Relaxed structures: Fm-3m Mg2Si(110) on P42/mnm SnO2(110)

3 cells of Mg2Si(110) on 4 of SnO2(110), with [001] along [001]; the film is strained by +1.4% and +0.2% in the plane and −0.3% along its normal. The learned potential PET-MAD placed the film on the substrate, for up to three pairs of terminations. DFT then relaxed up to 6 Å on each side of the interface, with the rest of the substrate held and the rest of the film rigid, and the same atoms of each slab alone.

The interface (60 Mg, 96 O, 30 Si and 48 Sn atoms), relaxed in r2SCAN+rVV10:
234
Lattice="6.4097 0 0 0 13.4405 0 0 0 53.76" pbc="T T F"
O 3.204 0 6.513
O 6.409 0 6.513
O 3.204 6.721 6.513
O 6.409 6.721 6.513
O 1.602 2.111 7.686
O 4.807 2.111 7.686
O 1.602 4.6 7.684
O 4.806 4.6 7.684
Sn 1.602 6.716 7.678
Sn 4.807 6.716 7.678
O 1.602 8.831 7.686
O 4.807 8.831 7.686
O 1.602 11.32 7.684
O 4.806 11.32 7.684
Sn 1.602 13.437 7.678
Sn 4.807 13.437 7.678
Sn 3.204 3.356 7.949
Sn 6.409 3.356 7.949
Sn 3.204 10.076 7.949
Sn 6.409 10.076 7.949
O 0.001 6.716 9.126
O 3.206 6.716 9.126
O 0.001 13.437 9.126
O 3.206 13.437 9.126
O -0.001 3.359 9.942
O 3.204 3.359 9.942
O -0.001 10.08 9.942
O 3.204 10.08 9.942
O 1.603 1.313 11.219
O 4.807 1.313 11.219
O 1.602 5.403 11.22
O 4.807 5.403 11.22
Sn 0 6.718 11.172
Sn 3.205 6.718 11.172
O 1.603 8.033 11.219
O 4.807 8.033 11.219
O 1.602 12.123 11.22
O 4.807 12.123 11.22
Sn 0 13.438 11.172
Sn 3.205 13.438 11.172
Sn 1.602 3.358 11.262
Sn 4.807 3.358 11.262
Sn 1.602 10.078 11.262
Sn 4.807 10.078 11.262
O 0 3.36 12.518
O 3.205 3.36 12.518
O 0 10.08 12.518
O 3.205 10.08 12.518
O 0 0 13.266
O 3.205 0 13.266
O 0 6.72 13.266
O 3.205 6.72 13.266
Sn 1.602 0 14.572
Sn 4.807 0 14.572
O 1.602 2.054 14.572
O 4.807 2.054 14.572
Sn 0 3.36 14.572
Sn 3.205 3.36 14.572
O 1.602 4.666 14.572
O 4.807 4.666 14.572
Sn 1.602 6.72 14.572
Sn 4.807 6.72 14.572
O 1.602 8.774 14.572
O 4.807 8.774 14.572
Sn 0 10.08 14.572
Sn 3.205 10.08 14.572
O 1.602 11.386 14.572
O 4.807 11.386 14.572
O 0 0 15.878
O 3.205 0 15.878
O 0 6.72 15.878
O 3.205 6.72 15.878
O 0 3.36 16.626
O 3.205 3.36 16.626
O 0 10.08 16.626
O 3.205 10.08 16.626
Sn 0 0 17.933
Sn 3.205 0 17.933
O 1.602 1.306 17.933
O 4.807 1.306 17.933
Sn 1.602 3.36 17.933
Sn 4.807 3.36 17.933
O 1.602 5.414 17.933
O 4.807 5.414 17.933
Sn 0 6.72 17.933
Sn 3.205 6.72 17.933
O 1.602 8.026 17.933
O 4.807 8.026 17.933
Sn 1.602 10.08 17.933
Sn 4.807 10.08 17.933
O 1.602 12.134 17.933
O 4.807 12.134 17.933
O 0 3.36 19.239
O 3.205 3.36 19.239
O 0 10.08 19.239
O 3.205 10.08 19.239
O 0 0 19.987
O 3.205 0 19.987
O 0 6.72 19.987
O 3.205 6.72 19.987
Sn 3.202 3.341 21.228
Sn 6.407 3.344 21.208
O 1.599 2.03 21.301
O 4.806 2.03 21.303
O 1.604 4.648 21.259
O 4.8 4.647 21.261
Sn 1.595 6.695 21.342
Sn 4.809 6.694 21.34
Sn 3.201 10.062 21.265
Sn 6.405 10.065 21.254
O 1.599 11.35 21.263
O 4.803 11.351 21.26
Sn 1.593 13.406 21.31
Sn 4.811 13.406 21.308
O 1.597 8.753 21.369
O 4.805 8.753 21.368
O 3.202 13.271 22.613
O 3.201 6.656 22.697
O 6.401 6.668 22.729
O 6.403 13.268 22.651
O 6.406 3.494 23.204
O 3.198 3.442 23.26
O 3.199 10.162 23.335
O 6.399 10.191 23.317
O 1.592 1.341 24.207
O 4.797 1.341 24.216
Sn 1.566 3.288 24.421
Sn 4.835 3.29 24.412
Sn 1.58 10.114 24.565
Sn 4.813 10.117 24.569
Sn 3.192 0.097 24.653
Sn 6.4 0.114 24.759
Sn 3.186 6.677 24.797
O 1.666 8.103 24.756
O 4.708 8.106 24.782
O 1.687 5.214 24.901
O 4.683 5.21 24.919
Sn 6.395 6.702 24.903
O 1.699 12.085 24.975
O 4.685 12.086 24.993
O 6.394 3.383 25.886
O 6.397 9.834 26.01
O 3.182 3.071 26.104
O 3.187 9.882 26.109
Si 3.177 1.513 27.044
Mg 4.828 4.447 26.989
Mg 1.476 4.465 26.989
Mg 1.452 8.589 27.091
Mg 4.864 8.581 27.08
Mg 4.884 12.785 27.149
Mg 1.466 12.795 27.153
Si 3.159 6.526 27.454
Si 3.168 10.868 27.591
Mg 1.523 1.732 29.26
Mg 4.8 1.728 29.266
Si 6.361 4.008 29.302
Si 6.367 12.934 29.441
Mg 1.502 6.3 29.463
Mg 4.806 6.299 29.463
Si 6.359 8.469 29.466
Mg 1.472 10.648 29.533
Mg 4.848 10.65 29.54
Si 3.155 1.765 31.56
Mg 1.541 3.969 31.585
Mg 4.763 3.97 31.586
Si 3.153 6.204 31.648
Mg 1.566 12.979 31.619
Mg 4.744 12.979 31.618
Mg 1.566 8.46 31.657
Mg 4.737 8.46 31.657
Si 3.154 10.724 31.676
Mg 1.551 1.75 33.855
Mg 4.756 1.75 33.855
Si 6.358 3.99 33.855
Mg 1.551 6.23 33.855
Mg 4.756 6.23 33.855
Si 6.358 8.47 33.855
Mg 1.551 10.711 33.855
Mg 4.756 10.711 33.855
Si 6.358 12.951 33.855
Si 3.153 1.75 36.084
Mg 1.551 3.99 36.084
Mg 4.756 3.99 36.084
Si 3.153 6.23 36.084
Mg 1.551 8.47 36.084
Mg 4.756 8.47 36.084
Si 3.153 10.711 36.084
Mg 1.551 12.951 36.084
Mg 4.756 12.951 36.084
Mg 1.551 1.75 38.313
Mg 4.756 1.75 38.313
Si 6.358 3.99 38.313
Mg 1.551 6.23 38.313
Mg 4.756 6.23 38.313
Si 6.358 8.47 38.313
Mg 1.551 10.711 38.313
Mg 4.756 10.711 38.313
Si 6.358 12.951 38.313
Si 3.153 1.75 40.542
Mg 1.551 3.99 40.542
Mg 4.756 3.99 40.542
Si 3.153 6.23 40.542
Mg 1.551 8.47 40.542
Mg 4.756 8.47 40.542
Si 3.153 10.711 40.542
Mg 1.551 12.951 40.542
Mg 4.756 12.951 40.542
Mg 1.551 1.75 42.77
Mg 4.756 1.75 42.77
Si 6.358 3.99 42.77
Mg 1.551 6.23 42.77
Mg 4.756 6.23 42.77
Si 6.358 8.47 42.77
Mg 1.551 10.711 42.77
Mg 4.756 10.711 42.77
Si 6.358 12.951 42.77
Si 3.153 1.751 45.041
Mg 1.525 3.99 45.012
Mg 4.777 3.99 45.01
Si 3.153 6.231 45.041
Mg 1.525 8.47 45.012
Mg 4.777 8.47 45.01
Si 3.153 10.711 45.041
Mg 1.525 12.95 45.012
Mg 4.777 12.95 45.01
Mg 1.405 1.748 47.119
Mg 4.89 1.747 47.121
Mg 1.405 6.229 47.119
Mg 4.89 6.227 47.121
Mg 1.405 10.709 47.119
Mg 4.89 10.707 47.121
Si 6.352 3.984 47.232
Si 6.352 8.465 47.232
Si 6.352 12.945 47.232

The strained slab of Fm-3m Mg2Si(110) alone (60 Mg and 30 Si atoms), relaxed in r2SCAN+rVV10:
90
Lattice="6.4097 0 0 0 13.4405 0 0 0 33.6" pbc="T T F"
Si 3.119 1.621 6.778
Si 3.12 6.101 6.778
Si 3.119 10.582 6.778
Mg 1.657 3.863 6.893
Mg 4.58 3.864 6.893
Mg 1.657 8.341 6.894
Mg 4.58 8.343 6.895
Mg 1.657 12.823 6.893
Mg 4.579 12.824 6.894
Mg 1.545 1.623 9.003
Mg 4.698 1.623 9.002
Si 6.327 3.864 8.969
Mg 1.545 6.104 9.003
Mg 4.698 6.103 9.002
Si 6.327 8.344 8.97
Mg 1.545 10.584 9.003
Mg 4.698 10.584 9.002
Si 6.326 12.824 8.969
Mg 1.532 3.864 11.229
Mg 4.711 3.863 11.229
Mg 1.532 8.344 11.229
Mg 4.711 8.344 11.229
Mg 1.532 12.824 11.229
Mg 4.711 12.824 11.229
Si 3.123 1.623 11.26
Si 3.123 6.104 11.26
Si 3.123 10.584 11.26
Mg 1.52 1.624 13.446
Mg 4.725 1.624 13.446
Si 6.327 3.864 13.446
Mg 1.52 6.104 13.446
Mg 4.725 6.104 13.446
Si 6.327 8.345 13.446
Mg 1.52 10.585 13.446
Mg 4.725 10.585 13.446
Si 6.327 12.825 13.446
Si 3.122 1.624 15.674
Mg 1.52 3.864 15.674
Mg 4.725 3.864 15.674
Si 3.122 6.104 15.674
Mg 1.52 8.345 15.674
Mg 4.725 8.345 15.674
Si 3.122 10.585 15.674
Mg 1.52 12.825 15.674
Mg 4.725 12.825 15.674
Mg 1.52 1.624 17.903
Mg 4.725 1.624 17.903
Si 6.327 3.864 17.903
Mg 1.52 6.104 17.903
Mg 4.725 6.104 17.903
Si 6.327 8.345 17.903
Mg 1.52 10.585 17.903
Mg 4.725 10.585 17.903
Si 6.327 12.825 17.903
Si 3.122 1.624 20.132
Mg 1.52 3.864 20.132
Mg 4.725 3.864 20.132
Si 3.122 6.104 20.132
Mg 1.52 8.345 20.132
Mg 4.725 8.345 20.132
Si 3.122 10.585 20.132
Mg 1.52 12.825 20.132
Mg 4.725 12.825 20.132
Mg 1.52 1.624 22.361
Mg 4.725 1.624 22.361
Si 6.327 3.864 22.361
Mg 1.52 6.104 22.361
Mg 4.725 6.104 22.361
Si 6.327 8.345 22.361
Mg 1.52 10.585 22.361
Mg 4.725 10.585 22.361
Si 6.327 12.825 22.361
Si 3.122 1.625 24.631
Mg 1.494 3.864 24.602
Mg 4.746 3.864 24.6
Si 3.122 6.105 24.631
Mg 1.494 8.344 24.602
Mg 4.746 8.344 24.6
Si 3.122 10.585 24.631
Mg 1.494 12.824 24.602
Mg 4.746 12.824 24.6
Mg 1.374 1.622 26.709
Mg 4.859 1.621 26.711
Mg 1.374 6.103 26.709
Mg 4.859 6.101 26.711
Mg 1.374 10.583 26.709
Mg 4.859 10.581 26.711
Si 6.321 3.858 26.822
Si 6.321 8.339 26.822
Si 6.321 12.819 26.822
